Relaxed structures: amorphous SiO2/HfO2 with an oxide layer of 50% Li and 50% Zr

Each slab has the added oxide between SiO2 below and HfO2 above. Learned potentials melted, quenched and relaxed it. DFT then relaxed only its middle, for up to 12 steps.

A slab (Hf24Li4O106Si24Zr4), relaxed in r2SCAN:
162
Lattice="10.5 0 0 0 10.5 0 0 0 28" pbc="T T F"
O 7.549 8.555 5.04
O 9.002 6.321 5.221
O 10.416 8.448 5.176
O 5.518 10.246 5.384
O 6.22 2.295 5.571
Si 8.935 7.883 5.581
O 3.552 1.296 5.681
O 8.865 1.651 5.764
O 2.024 6.709 5.833
O 2.268 9.375 5.793
O 0.997 1.225 5.91
O 8.237 4.099 6.031
O 0.493 4.634 5.979
Si 5.123 1.172 6.061
Si 1.264 8.144 6.08
Si 6.49 9.203 6.118
Si 9.44 5.14 6.249
Si 2.34 0.419 6.315
Si 7.66 2.62 6.283
Si 10.136 1.412 6.734
Si 1.809 5.321 6.7
O 3.163 4.462 7.002
O 5.609 8.139 6.974
O 8.773 8.165 7.189
O 7.305 10.165 7.167
O 9.89 0.076 7.613
O 0.75 8.021 7.629
O 5.156 1.197 7.699
O 9.471 5.821 7.727
O 10.246 2.674 7.763
O 2.434 0.303 7.925
O 7.465 2.416 7.887
Si 8.641 9.618 7.891
O 1.423 5.681 8.253
O 5.323 3.706 8.399
Si 4.047 4.688 8.394
O 4.529 6.225 8.405
Si 0.167 6.698 8.425
Si 5.025 7.752 8.45
Si 6.013 2.256 8.596
O 3.753 8.69 8.866
Si 2.751 9.858 9.21
Si 0.049 2.734 9.517
O 8.226 9.56 9.477
O 6.161 7.989 9.563
O 3.193 4.324 9.683
O 10.302 7.198 9.929
O 0.459 4.298 9.992
O 3.665 0.311 10.074
O 5.905 1.919 10.158
O 1.492 2.016 10.164
O 1.629 9.101 10.152
O 9.267 2.265 10.257
Si 7 9.067 10.447
Si 1.913 4.798 10.538
Si 4.875 0.897 10.902
O 2.03 6.394 10.85
Si 1.092 7.737 10.861
O 5.949 10.15 11.143
Li 8.65 6.526 11.23
Li 8.273 3.31 11.283
Si 2.261 2.259 11.612
O 7.654 8.228 11.676
O 3.861 1.796 11.872
O 2.222 3.912 11.903
O 8.082 5.005 12.144
O 0.629 7.963 12.37
O 1.377 1.681 12.82
O 5.098 7.246 13.374
Hf 6.817 8.149 13.514
O 9.533 0.696 13.622
Li 2.576 4.569 13.669
Si 0.107 1.913 13.832
O 9.891 3.342 13.815
Si 0.689 7.247 13.875
Zr 8.419 4.824 13.975
O 9.951 6.258 14.021
O 2.105 6.439 14.098
O 5.829 9.754 14.087
O 6.77 3.665 14.632
O 4.608 1.993 14.752
O 4.251 4.659 14.788
O 7.298 6.544 14.765
Zr 4.027 6.728 14.925
O 0.601 8.547 14.899
O 8.128 8.863 15.067
Zr 4.484 0.057 15.225
Si 5.264 3.431 15.172
O 3.372 8.713 15.24
O 0.731 1.469 15.29
Zr 9.663 10.155 15.279
Hf 7.314 7.611 16.533
O 2.918 0.161 16.739
O 8.518 0.633 16.691
O 5.392 7.117 16.696
Hf 1.903 8.628 16.681
O 2.935 6.603 16.817
O 5.565 0.132 16.931
O 5.422 3.274 16.854
O 2.743 3.479 16.982
O 0.409 10.11 17.03
O 0.295 3.5 17.102
Hf 1.582 1.764 17.19
O 0.524 6.977 17.174
O 7.937 3.481 17.448
Hf 6.96 1.74 17.502
Hf 1.548 5.152 17.497
O 8.148 6.17 17.529
Li 6.724 4.855 17.57
O 8.397 8.696 17.951
O 2.994 8.675 18.404
Hf 4.121 3.44 18.542
Hf 4.278 6.944 18.513
Hf 4.194 10.396 18.529
Hf 9.463 10.364 18.527
Hf 9.482 3.258 18.584
Hf 9.621 7.079 18.583
O 3.022 1.656 18.74
O 0.289 1.601 18.866
O 2.88 5.168 18.935
O 8.237 1.506 19.023
O 5.536 1.721 19.02
O 0.021 5.155 19.016
O 5.436 5.18 18.963
O 5.416 8.646 19.052
O 0.151 8.74 19.151
O 4.292 3.421 20.691
O 9.544 3.425 20.681
O 4.293 6.918 20.69
O 9.544 6.917 20.68
O 4.297 10.418 20.689
O 9.547 10.417 20.68
O 1.571 3.413 20.882
O 6.818 3.417 20.886
O 1.571 6.913 20.885
O 6.82 6.916 20.886
O 1.574 10.414 20.879
O 6.821 10.416 20.881
Hf 0.461 1.662 21.165
Hf 5.709 1.665 21.174
Hf 0.458 5.163 21.168
Hf 5.706 5.167 21.176
Hf 0.461 8.662 21.165
Hf 5.71 8.666 21.174
Hf 3.042 3.412 22.275
Hf 8.296 3.416 22.268
Hf 3.043 6.912 22.275
Hf 8.297 6.914 22.269
Hf 3.044 10.412 22.272
Hf 8.298 10.414 22.266
O 4.339 1.666 22.646
O 9.591 1.668 22.634
O 4.337 5.167 22.649
O 9.59 5.168 22.642
O 4.339 8.665 22.646
O 9.591 8.665 22.637
O 1.897 1.661 22.696
O 7.152 1.665 22.696
O 1.896 5.161 22.698
O 7.149 5.166 22.699
O 1.897 8.664 22.696
O 7.151 8.667 22.697

A slab (Hf24Li4O106Si24Zr4), relaxed in r2SCAN:
162
Lattice="10.5 0 0 0 10.5 0 0 0 28" pbc="T T F"
O 5.884 4.93 5.082
O 6.747 2.186 5.168
O 7.482 9.965 5.234
O 4.007 6.961 5.367
O 6.456 7.503 5.38
O 4.28 2.982 5.531
O 2.08 8.963 5.575
O 2.395 1.121 5.65
Si 5.82 3.424 5.738
O 1.711 3.65 5.734
O 1.597 6.34 5.704
Si 5.43 6.338 5.81
Si 7.099 0.85 6.035
Si 7.484 8.54 6.046
Si 2.645 7.499 6.056
O 8.898 7.745 6.093
Si 2.865 2.581 6.171
O 9.919 5.189 6.154
Si 1.023 4.974 6.345
Si 1.762 10.338 6.405
O 0.201 0.15 6.734
O 5.765 0.5 6.934
Si 9.241 6.435 6.983
O 8.332 1.097 7.055
O 6.34 3.605 7.279
O 5.428 6.012 7.425
O 7.07 8.876 7.594
O 7.943 5.783 7.674
O 2.886 7.628 7.661
O 3.097 2.569 7.77
O 2.472 10.2 7.849
Si 9.657 0.679 7.865
O 1.308 4.886 7.947
Si 6.574 5.019 8.062
O 10.321 6.966 8.104
Si 6.027 9.979 8.185
Si 3.154 8.936 8.583
O 10.076 2.051 8.659
O 4.735 9.194 8.713
Si 0.444 5.731 9.03
O 9.376 10.035 8.987
Si 3.086 2.644 9.392
O 6.875 10.46 9.518
O 6.341 5.043 9.642
O 9.988 4.554 9.675
Si 10.498 2.983 9.929
O 3.559 1.231 10.016
O 1.619 2.986 10.014
O 4.093 3.795 9.955
O 3.906 6.386 10.008
Si 8.193 9.446 9.979
O 7.972 7.915 10.114
O 2.591 8.675 10.073
O 1.277 6.372 10.223
Si 4.864 5.133 10.411
Si 2.627 7.138 10.647
Li 7.431 6.422 10.889
Li 7.33 1.292 11.008
O 9.846 2.5 11.329
O 8.436 10.077 11.509
Zr 3.308 0.63 11.902
O 5.392 5.474 11.867
O 6.845 2.65 12.109
O 2.636 7.239 12.227
Li 8.407 3.68 12.27
O 1.447 0.738 12.45
O 4.26 2.095 12.737
O 4.449 9.679 12.651
O 8.029 6.002 13.052
Si 8.425 9.542 13.072
Zr 10.401 1.718 13.242
Si 5.731 2.6 13.245
O 6.912 9.01 13.435
O 9.353 8.243 13.474
O 0.358 6.122 13.674
O 9.071 0.316 13.833
O 9.473 3.532 13.827
Hf 6.077 5.799 13.753
Si 5.309 8.961 13.798
Si 9.306 6.659 13.863
O 4.769 7.422 13.977
O 5.534 3.969 14.081
Zr 2.268 7.146 14.124
O 6.217 1.5 14.389
O 1.13 2.551 14.68
Zr 0.271 4.252 15.087
O 2.445 8.728 15.224
O 5.184 9.725 15.244
O 2.354 5.536 15.293
O 9.194 6.192 15.45
Si 5.477 0.785 15.604
O 6.441 5.968 15.658
O 4.119 1.475 16.126
O 9.399 3.777 16.772
O 6.534 0.803 16.899
Hf 7.859 5.665 16.901
O 9.34 0.601 17.063
O 1.405 3.905 17.066
O 6.877 3.8 17.184
O 1.295 7.389 17.155
Hf 2.644 9.017 17.205
O 1.788 0.426 17.253
Hf 2.623 5.71 17.29
Hf 8.223 2.184 17.414
Hf 2.789 2.292 17.388
O 7.371 7.575 17.456
Li 8.16 9.356 17.546
O 3.917 4.199 17.597
O 3.973 7.132 17.605
O 4.416 9.494 18.086
O 9.469 5.764 18.514
Hf 5.753 7.657 18.53
Hf 0.17 0.416 18.567
Hf 5.556 3.806 18.642
Hf 0.101 3.987 18.642
Hf 5.546 0.475 18.711
Hf 0.082 7.471 18.742
O 9.611 9.147 18.704
O 4.264 2.034 18.779
O 9.505 2.283 18.955
O 6.37 5.691 19.007
O 6.865 2.15 19.123
O 1.54 2.277 19.085
O 1.562 5.625 19.112
O 1.621 9.12 19.091
O 6.751 9.353 19.185
O 0.378 0.471 20.768
O 5.629 0.468 20.77
O 0.374 3.958 20.778
O 5.625 3.958 20.772
O 0.376 7.457 20.767
O 5.627 7.458 20.765
O 2.902 0.461 20.959
O 8.152 0.465 20.966
O 2.899 3.957 20.972
O 8.15 3.962 20.975
O 2.898 7.455 20.956
O 8.149 7.463 20.963
Hf 1.786 9.209 21.245
Hf 1.782 2.208 21.258
Hf 7.034 2.212 21.26
Hf 1.782 5.706 21.257
Hf 7.034 5.711 21.254
Hf 7.037 9.213 21.253
Hf 4.368 0.458 22.349
Hf 4.367 7.456 22.344
Hf 9.618 7.461 22.35
Hf 9.622 0.462 22.352
Hf 4.37 3.956 22.355
Hf 9.618 3.961 22.361
O 0.41 2.208 22.731
O 5.658 2.21 22.729
O 0.409 5.713 22.729
O 5.658 5.71 22.721
O 0.41 9.213 22.712
O 5.658 9.209 22.717
O 3.219 2.204 22.784
O 8.47 2.211 22.788
O 3.22 5.711 22.78
O 8.469 5.716 22.783
O 3.219 9.206 22.77
O 8.471 9.212 22.781

A slab (Hf24Li4O106Si24Zr4), relaxed in r2SCAN:
162
Lattice="10.5 0 0 0 10.5 0 0 0 28" pbc="T T F"
O 0.84 8.941 5.06
O 9.098 7.178 5.303
O 3.725 9.862 5.323
O 5.346 7.885 5.379
O 6.382 10.398 5.514
O 1.665 0.791 5.627
O 8.989 4.465 5.565
O 8.192 1.866 5.72
O 2.261 3.598 5.791
O 4.191 5.452 5.756
O 6.791 5.821 5.78
Si 9.937 8.491 5.839
Si 2.143 9.735 5.764
Si 5.168 9.394 5.947
O 8.937 9.77 5.929
Si 8.383 5.905 6.049
Si 7.77 0.373 6.228
Si 5.375 6.476 6.178
Si 1.586 2.216 6.389
Si 9.028 3.075 6.417
O 0.037 2.566 6.595
Si 2.922 4.879 6.583
O 1.899 6.135 6.822
O 2.336 8.826 7.126
O 10.449 7.977 7.294
Si 1.474 7.513 7.602
O 5.347 9.317 7.576
O 8.534 5.994 7.674
O 7.542 0.557 7.824
O 2.355 1.893 7.776
O 5.153 6.781 7.775
O 8.458 3.424 7.915
O 3.437 4.273 8.014
Si 5.214 8.133 8.69
Si 2.932 2.97 8.829
Si 8.52 4.809 8.785
O 1.722 7.358 9.17
Si 8.225 0.577 9.35
O 1.546 3.502 9.445
O 9.861 0.351 9.488
O 6.431 7.735 9.628
O 4.001 8.559 9.631
O 9.744 4.764 9.794
O 7.234 5.162 9.768
O 3.905 2.366 9.953
O 7.817 1.956 10.098
Si 2.515 8.336 10.194
O 1.706 9.748 10.29
O 7.685 9.809 10.272
Si 0.604 4.177 10.52
Si 6.694 6.462 10.58
Si 0.199 10.148 10.731
O 9.953 8.656 11.045
O 1.208 5.533 11.112
Si 8.345 8.737 11.296
O 7.981 7.143 11.375
Si 4.361 2.519 11.519
O 5.88 3.03 11.5
Si 7.427 2.58 11.563
O 0.273 3.095 11.638
O 2.674 7.579 11.603
O 5.553 6.23 11.67
Li 8.834 5.486 11.848
O 0.057 0.296 12.182
O 3.402 3.589 12.241
O 8.287 3.76 12.22
O 4.285 1.139 12.354
O 7.623 1.334 12.577
Hf 1.169 6.587 12.758
O 4.555 9.132 12.769
O 8.093 9.291 12.833
Zr 4.321 7.197 12.954
O 10.095 5.534 13.317
Si 4.568 0.05 13.525
Zr 10.053 3.576 13.456
O 2.759 5.702 13.546
Si 7.554 0.148 13.633
Si 2.961 4.053 13.741
O 1.348 8.366 13.691
Zr 10.273 9.56 13.87
O 6.065 0.138 14.195
O 1.534 3.407 14.166
O 3.652 0.243 14.845
O 8.62 0.349 14.815
O 4.102 3.751 14.808
O 4.66 7.218 14.828
O 0.71 0.248 15.095
O 9.463 8.07 15.057
Li 2.106 1.661 15.179
O 9.077 3.328 15.213
Li 2.194 9.393 15.204
Li 7.704 2.024 15.566
O 5.86 2.12 16.646
O 3.047 5.574 16.647
O 3.281 9.01 16.736
O 3.281 2.002 16.773
O 0.66 2.159 16.835
Hf 4.288 3.84 16.823
O 5.65 5.458 16.78
Zr 4.372 7.216 16.835
O 5.781 9.069 16.755
Hf 4.427 0.249 16.864
Hf 10.08 0.318 16.859
O 0.102 5.56 16.854
Hf 9.775 7.534 16.906
O 0.728 8.977 16.858
Hf 9.783 3.656 17.06
O 8.627 1.69 17.374
O 8.756 9.415 17.559
O 8.018 7.031 17.787
O 8.11 4.028 18.1
Hf 6.925 2.181 18.305
Hf 1.739 5.576 18.266
Hf 6.977 8.91 18.269
Hf 1.978 2.055 18.375
Hf 6.822 5.536 18.353
Hf 1.987 8.995 18.393
O 3.154 0.263 18.524
O 2.957 3.86 18.456
O 2.988 7.228 18.523
O 0.53 0.331 18.727
O 5.991 0.319 18.685
O 0.453 3.787 18.825
O 5.632 3.761 18.787
O 0.442 7.315 18.802
O 5.67 7.299 18.775
O 6.875 2.056 20.447
O 6.879 5.542 20.447
O 6.873 9.044 20.446
O 1.627 2.045 20.456
O 1.629 5.551 20.454
O 1.625 9.047 20.455
O 4.349 2.05 20.642
O 9.601 2.05 20.642
O 4.352 5.548 20.64
O 9.604 5.55 20.646
O 4.348 9.049 20.643
O 9.599 9.049 20.641
Hf 0.218 0.299 20.938
Hf 5.465 0.299 20.93
Hf 0.221 3.799 20.938
Hf 5.472 3.799 20.933
Hf 0.22 7.3 20.939
Hf 5.468 7.299 20.929
Hf 2.887 2.047 22.038
Hf 8.134 2.048 22.031
Hf 2.889 5.547 22.036
Hf 8.133 5.546 22.033
Hf 2.883 9.047 22.038
Hf 8.132 9.047 22.03
O 1.592 0.297 22.409
O 6.842 0.3 22.395
O 1.598 3.8 22.408
O 6.845 3.801 22.408
O 1.595 7.3 22.411
O 6.843 7.296 22.399
O 4.035 0.299 22.462
O 9.282 0.298 22.459
O 4.039 3.798 22.46
O 9.286 3.797 22.461
O 4.037 7.297 22.459
O 9.284 7.3 22.463

A slab (Hf24Li4O106Si24Zr4), relaxed in r2SCAN:
162
Lattice="10.5 0 0 0 10.5 0 0 0 28" pbc="T T F"
O 9.739 0.756 5.044
O 1.187 9.284 5.174
O 9.006 8.667 5.372
O 8.738 3.546 5.471
O 8.251 6.157 5.456
Si 10.173 9.781 5.63
O 2.245 6.961 5.831
O 3.973 8.956 5.773
O 6.047 0.08 5.889
Si 9.345 2.083 5.955
O 5.645 2.652 5.981
O 3.972 4.904 5.98
O 6.487 8.022 6.042
Si 2.411 8.58 6.046
Si 8.047 7.609 6.169
Si 8.325 4.835 6.393
Si 5.438 9.182 6.449
O 3.032 2.526 6.499
O 0.265 2.458 6.621
Si 4.377 3.445 6.612
Si 6.451 1.424 6.693
O 8.058 1.578 6.815
Si 2.793 5.747 6.759
O 1.712 4.614 7.231
O 6.914 4.845 7.239
Si 1.647 2.975 7.253
O 10.213 9.863 7.251
O 9.506 5.06 7.505
O 2.159 9.079 7.582
O 8.411 7.379 7.778
O 3.34 6.514 8.072
O 5.422 9.258 8.092
O 5.941 1.275 8.226
O 4.755 3.789 8.173
O 0.404 7.352 8.175
Si 0.667 8.96 8.195
Si 9.608 6.411 8.404
Si 6.05 4.673 8.62
O 1.731 2.239 8.682
Si 5.204 0.063 9.026
O 3.671 0.523 9.301
O 5.582 6.053 9.34
O 7.08 3.932 9.639
Si 4.002 6.597 9.561
O 0.345 9.072 9.822
Si 2.62 1.613 9.884
O 9.522 6.513 10.027
O 3.803 7.974 10.311
O 3.307 5.389 10.387
O 5.908 10.261 10.431
O 9.346 2.713 10.695
O 3.341 2.8 10.707
Li 2.33 9.099 10.705
O 1.592 0.834 10.847
Si 10.12 7.877 10.801
Si 7.823 3.204 10.879
O 6.93 1.976 11.38
Si 3.066 4.215 11.434
O 8.784 8.47 11.504
Li 6.917 6.149 11.595
Si 6.163 0.63 11.777
O 0.759 7.471 11.856
Zr 0.127 1.76 11.975
O 1.541 4.395 11.967
O 7.769 4.33 12.091
Li 4.562 8.184 12.07
O 4.789 1.01 12.491
O 9.715 0.152 12.552
O 5.521 6.67 12.625
O 4.123 4.371 12.692
Si 8.572 9.517 12.749
O 7.096 10.176 12.686
Zr 0.999 5.934 13.212
O 1.779 1.948 13.275
Si 8.704 4.249 13.444
O 9.551 5.608 13.443
O 9.757 2.968 13.469
Si 4.469 5.831 13.451
O 3.606 9.105 13.524
O 3.018 6.599 13.601
Hf 3.496 0.587 13.929
O 8.64 8.722 14.154
Li 4.884 3.434 14.402
Si 1.865 2.817 14.677
O 1.538 4.414 14.731
O 7.912 3.842 14.787
O 4.922 5.349 14.942
O 3.397 2.467 15.021
Hf 2.62 8.285 15.045
O 0.999 6.991 15.132
O 1.846 10.168 15.05
O 4.859 0.383 15.332
O 8.678 0.753 15.457
O 0.817 2.059 15.695
Hf 9.236 2.613 15.699
Zr 8.478 9.409 15.984
Hf 1.411 5.562 16.59
O 3.207 6.928 16.573
O 10.352 4.303 16.849
O 3.168 9.364 16.946
O 10.338 9.392 16.876
Hf 1.344 0.355 17.007
Hf 4.8 5.54 16.97
O 6.636 9.599 16.985
O 3.094 4.393 17.066
O 6.569 4.764 17.062
Zr 4.839 0.304 17.255
O 8.337 2.541 17.491
O 8.429 7.629 17.553
O 2.966 1.31 17.777
O 0.177 1.479 18.133
O 5.346 2.062 18.08
O 1.189 6.941 18.183
O 5.116 7.123 18.242
Hf 6.821 3.466 18.444
Hf 3.143 8.107 18.471
Hf 3.323 3.095 18.602
Hf 10.123 3.277 18.601
Hf 10.145 8.304 18.562
Hf 6.788 8.356 18.555
O 4.868 4.404 19.032
O 1.473 9.45 18.968
O 4.893 9.531 19.013
O 1.502 4.037 19.069
O 8.488 4.404 19.184
O 8.472 9.477 19.158
O 3.213 3.09 20.707
O 6.701 3.087 20.71
O 10.188 3.089 20.704
O 3.223 8.342 20.7
O 6.713 8.339 20.705
O 10.203 8.34 20.702
O 3.208 0.369 20.893
O 6.707 0.369 20.902
O 10.204 0.368 20.895
O 3.211 5.616 20.903
O 6.707 5.618 20.908
O 10.205 5.615 20.902
Hf 1.456 4.509 21.187
Hf 4.959 4.504 21.196
Hf 8.453 4.503 21.193
Hf 1.457 9.758 21.18
Hf 4.959 9.754 21.183
Hf 8.455 9.754 21.186
Hf 3.205 1.84 22.288
Hf 6.703 1.841 22.295
Hf 10.2 1.841 22.287
Hf 3.214 7.095 22.287
Hf 6.711 7.094 22.294
Hf 10.209 7.092 22.288
O 1.454 0.7 22.705
O 4.95 0.694 22.711
O 8.456 0.695 22.713
O 1.447 3.139 22.654
O 4.953 3.137 22.672
O 8.447 3.138 22.671
O 4.958 5.949 22.719
O 8.462 5.947 22.717
O 1.46 5.953 22.711
O 1.464 8.393 22.651
O 4.964 8.391 22.663
O 8.46 8.39 22.665

A slab (Hf24Li4O106Si24Zr4), relaxed in r2SCAN:
162
Lattice="10.5 0 0 0 10.5 0 0 0 28" pbc="T T F"
O 8.508 2.124 5.232
O 8 7.351 5.243
O 0.157 7.94 5.2
O 2.84 7.321 5.282
O 0.565 1.267 5.387
O 5.411 6.386 5.447
O 2.162 9.77 5.397
O 5.884 2.443 5.472
O 3.276 1.653 5.603
O 7.429 4.682 5.601
O 9.048 9.944 5.598
Si 1.643 8.293 5.78
Si 9.2 8.319 5.849
Si 9.534 1 5.865
Si 7.337 3.072 5.906
Si 6.974 6.236 5.919
Si 1.981 0.748 6.012
Si 3.934 6.487 6.142
Si 4.66 1.943 6.422
O 3.195 5.057 6.367
O 4.979 0.571 7.237
O 1.437 8.235 7.377
O 9.583 1.3 7.469
O 7.467 2.858 7.514
O 4.41 3.12 7.511
O 7.012 6.582 7.52
O 9.196 7.953 7.452
O 4.149 7.168 7.583
O 1.915 0.639 7.658
Si 3.121 4.091 7.655
O 1.792 3.168 7.787
O 7.395 0.229 8.084
Si 8.22 1.629 8.272
Si 5.835 0.018 8.49
Si 8.152 7.243 8.48
Si 1.863 1.843 8.749
O 5.213 9.086 8.837
O 0.956 6.272 8.885
Si 1.275 7.88 8.929
O 3.528 4.932 8.957
Si 4.181 7.875 8.998
O 8.914 6.092 9.302
O 2.719 8.324 9.513
O 3.201 1.76 9.649
O 7.554 8.262 9.554
O 5.614 0.945 9.838
O 8.335 2.072 9.817
O 0.718 1.615 9.853
Si 10.343 5.605 9.874
O 10.126 3.998 9.958
O 0.247 8.622 9.965
O 4.548 6.883 10.257
Si 4.281 5.227 10.358
Si 4.218 1.041 10.71
Li 6.349 2.908 10.747
Si 9.074 3.126 10.838
O 5.702 4.651 10.77
Si 7.565 8.424 11.186
O 0.362 6.035 11.302
O 3.733 10.173 11.344
O 3.171 4.576 11.372
Si 0.792 1.514 11.474
Si 10.37 9.129 11.492
O 8.784 9.478 11.5
O 7.951 3.87 11.663
O 6.155 8.931 11.716
O 4.526 2.257 11.794
O 7.912 6.985 11.824
O 9.897 2.224 11.95
O 0.692 10.475 11.897
O 1.988 2.3 12.204
Si 3.316 3.261 12.31
Zr 4.31 8.39 12.302
Zr 6.894 5.49 12.538
Si 0.881 6.628 12.719
O 2.502 6.995 12.742
O 0.175 8.107 12.694
O 5.103 6.456 12.946
Li 9.145 1.471 13.645
O 3.467 3.835 13.799
O 0.463 5.529 13.798
O 4.337 9.084 14.059
O 7.773 5.298 14.268
Zr 3.505 5.874 14.334
O 8.365 2.57 14.796
Li 2.375 2.681 14.827
Zr 9.557 4.316 14.96
O 0.577 2.901 15.214
O 3.651 1.434 15.491
O 6.421 0.651 15.584
O 2.38 6.823 15.64
O 4.902 6.19 15.662
Hf 4.69 10.224 15.662
Li 6.867 6.245 15.89
O 10.043 5.682 16.381
Hf 7.63 1.91 16.575
O 2.924 9.208 16.725
O 5.571 8.679 16.82
O 9.662 8.709 16.766
O 2.563 3.789 16.898
O 5.93 3.084 17.05
O 9.174 3.492 16.965
Hf 0.509 7.284 17.037
Hf 3.929 7.35 17.066
Hf 3.974 2.317 17.243
Hf 0.562 2.517 17.168
O 9.777 1.005 17.256
O 7.397 5.716 17.714
O 4.583 0.513 17.923
O 2.109 1.372 17.936
O 7.477 0.485 18.093
O 2.208 6.748 18.113
O 4.472 5.837 18.346
Hf 9.308 9.814 18.323
Hf 9.192 4.993 18.41
Hf 6.05 4.537 18.53
Hf 2.586 10.011 18.513
Hf 2.578 4.881 18.617
Hf 6.053 9.639 18.552
O 10.237 6.619 18.689
O 0.673 3.794 18.844
O 0.766 9.189 18.862
O 4.133 3.428 19.051
O 7.729 3.563 19.131
O 7.732 8.643 19.058
O 4.163 8.687 19.057
O 2.444 4.723 20.687
O 5.941 4.73 20.684
O 9.442 4.724 20.682
O 2.445 9.971 20.686
O 5.942 9.979 20.682
O 9.439 9.975 20.683
O 2.442 2.194 20.879
O 5.941 2.202 20.877
O 9.443 2.197 20.879
O 2.441 7.444 20.88
O 9.442 7.447 20.873
O 5.942 7.452 20.883
Hf 0.693 3.311 21.168
Hf 4.191 3.314 21.168
Hf 7.692 3.315 21.166
Hf 0.692 8.56 21.165
Hf 4.19 8.563 21.17
Hf 7.692 8.565 21.166
Hf 2.441 0.725 22.27
Hf 5.941 0.728 22.267
Hf 9.44 0.726 22.268
Hf 2.441 5.974 22.272
Hf 5.941 5.978 22.271
Hf 9.441 5.977 22.266
O 0.691 4.681 22.639
O 4.193 4.682 22.643
O 7.692 4.683 22.639
O 0.69 9.93 22.637
O 4.193 9.932 22.643
O 7.692 9.933 22.641
O 0.691 1.872 22.698
O 4.191 1.874 22.694
O 7.69 1.875 22.692
O 0.689 7.123 22.694
O 4.189 7.124 22.698
O 7.694 7.125 22.693

A slab (Hf24Li4O106Si24Zr4), relaxed in r2SCAN:
162
Lattice="10.5 0 0 0 10.5 0 0 0 29" pbc="T T F"
O 2.934 7.616 5.482
O 2.021 5.082 5.636
O 2.283 10.496 5.851
O 10.009 3.853 6.001
O 4.697 5.555 6.041
Si 3.159 6.142 6.166
O 1.854 2.555 6.256
O 7.084 4.106 6.257
Si 1.091 3.98 6.434
Si 2.674 8.983 6.364
O 6.705 0.15 6.615
Si 2.622 1.268 6.834
O 4.266 1.364 6.822
Si 8.585 3.684 6.848
O 9.384 10.019 6.811
Si 6.032 5.204 6.931
O 4.204 9.258 6.942
Si 5.177 0.056 7.221
O 8.49 2.088 7.191
O 6.965 6.523 7.184
O 1.292 8.655 7.196
Si 8.154 0.487 7.342
O 9.471 7.399 7.414
Si 10.236 8.835 7.607
O 2.877 6.383 7.754
O 1.141 4.42 8.001
O 8.774 4.814 8.028
Si 8.352 6.4 8.047
O 2.164 1.002 8.394
O 5.543 4.683 8.404
Si 2.068 5.465 8.817
O 5.476 10.496 8.784
O 8.065 0.122 8.92
O 10.206 9.215 9.188
O 3.202 4.547 9.599
O 8.043 6.724 9.621
Si 4.699 5.214 9.677
Si 2.495 0.585 9.914
O 2.827 9.476 9.856
O 1.35 6.306 10.001
O 4.533 6.783 9.985
O 9.078 2.103 10.23
Si 5.311 0.353 10.343
Si 8.15 0.775 10.357
O 3.955 1.295 10.45
Li 0.216 9.904 10.653
O 6.632 1.161 10.836
O 1.388 0.961 10.96
O 0.314 4.075 10.959
O 8.223 4.445 10.99
O 5.332 4.538 11.023
Si 8.282 6.069 11.061
Hf 3.68 8.255 11.05
Si 9.374 3.348 11.169
Si 0.69 5.622 11.334
O 5.126 9.53 11.279
Li 3.842 3.051 11.384
O 8.824 10.303 11.466
O 9.791 6.407 11.632
O 7.017 6.416 12.066
Si 5.77 5.373 12.375
Li 0.654 1.491 12.486
O 1.798 5.577 12.508
O 2.281 8.51 12.467
O 9.447 2.731 12.697
O 4.378 6.168 12.87
Si 9.078 9.912 13.03
O 0.225 10.224 13.137
O 8.822 8.362 13.308
O 3.606 3.711 13.369
O 6.261 4.261 13.401
Si 3.079 5.255 13.487
Si 1.574 9.372 13.623
O 8.191 0.323 13.996
O 5.244 1.079 14.023
O 9.133 5.006 14.029
O 2.67 10.477 14.15
Si 9.109 3.404 14.153
Zr 8.565 6.879 14.593
Zr 5.303 3.065 14.656
O 1.004 8.492 14.822
Si 3.96 0.55 14.934
O 7.809 2.785 14.976
O 2.654 5.556 15.011
O 10.279 2.853 15.2
O 6.803 6.399 15.216
Zr 6.94 0.292 15.564
O 3.503 1.955 15.654
Li 1.866 3.088 15.724
O 4.775 9.979 15.878
O 7.681 9.029 16.037
O 4.848 4.484 16.078
O 9.69 7.03 16.237
O 5.903 1.963 16.508
O 2.968 7.848 16.608
Hf 0.925 8.158 16.747
Hf 9.03 2.679 16.794
Hf 6.422 5.502 16.904
O 8.164 4.479 16.97
Zr 3.259 5.746 16.972
O 8.292 0.823 17.14
O 0.119 9.982 17.445
O 2.72 3.697 17.492
O 1.266 6.211 17.538
O 5.022 6.753 17.702
Hf 4.041 9.142 17.724
Hf 4.423 2.387 17.807
O 10.433 3.77 17.763
Hf 8.733 9.241 17.752
O 3.136 0.397 17.876
O 7.642 6.898 17.996
Hf 9.469 5.704 18.066
O 6.034 9.488 18.408
O 5.719 3.979 18.496
O 10.066 7.687 18.617
O 1.9 8.827 18.742
Hf 1.486 0.344 19.204
Hf 1.491 3.71 19.151
O 2.893 5.51 19.346
Hf 6.263 7.608 19.306
O 5.241 1.551 19.504
O 2.744 2.096 19.52
Hf 1.395 7.025 19.505
O 0.194 1.909 19.611
O 4.155 8.288 19.613
O 8.261 9.599 19.619
O 8.34 4.844 19.651
O 0.253 5.342 19.79
Hf 6.635 0.238 20.328
Hf 6.62 4.008 20.302
O 5.67 5.978 20.475
O 7.601 2.209 20.558
O 8.106 7.216 20.808
O 6.124 8.68 21.047
O 2.597 10.488 21.046
O 2.232 3.844 21.171
O 2.451 7.104 21.186
O 0.108 10.463 21.169
Hf 3.809 1.852 21.308
Hf 9.447 5.532 21.425
O 10.494 7.322 21.423
Hf 9.414 1.709 21.46
O 4.857 3.67 21.46
Hf 3.751 5.465 21.485
Hf 4.04 8.889 21.494
O 5.035 0.313 21.732
O 10.103 3.628 21.665
O 8.107 0.125 21.828
Hf 9.11 8.831 21.831
O 7.538 5.045 22.205
Hf 6.665 6.909 22.284
O 4.67 7.055 22.546
Hf 1.416 0.062 22.759
Hf 1.24 3.677 22.865
Hf 1.354 7.215 22.884
O 2.628 1.893 22.971
O 2.709 8.94 23.124
O 0.124 1.712 23.152
O 2.62 5.319 23.194
O 0.144 5.503 23.206
O 7.94 8.035 23.236
O 0.182 8.972 23.309
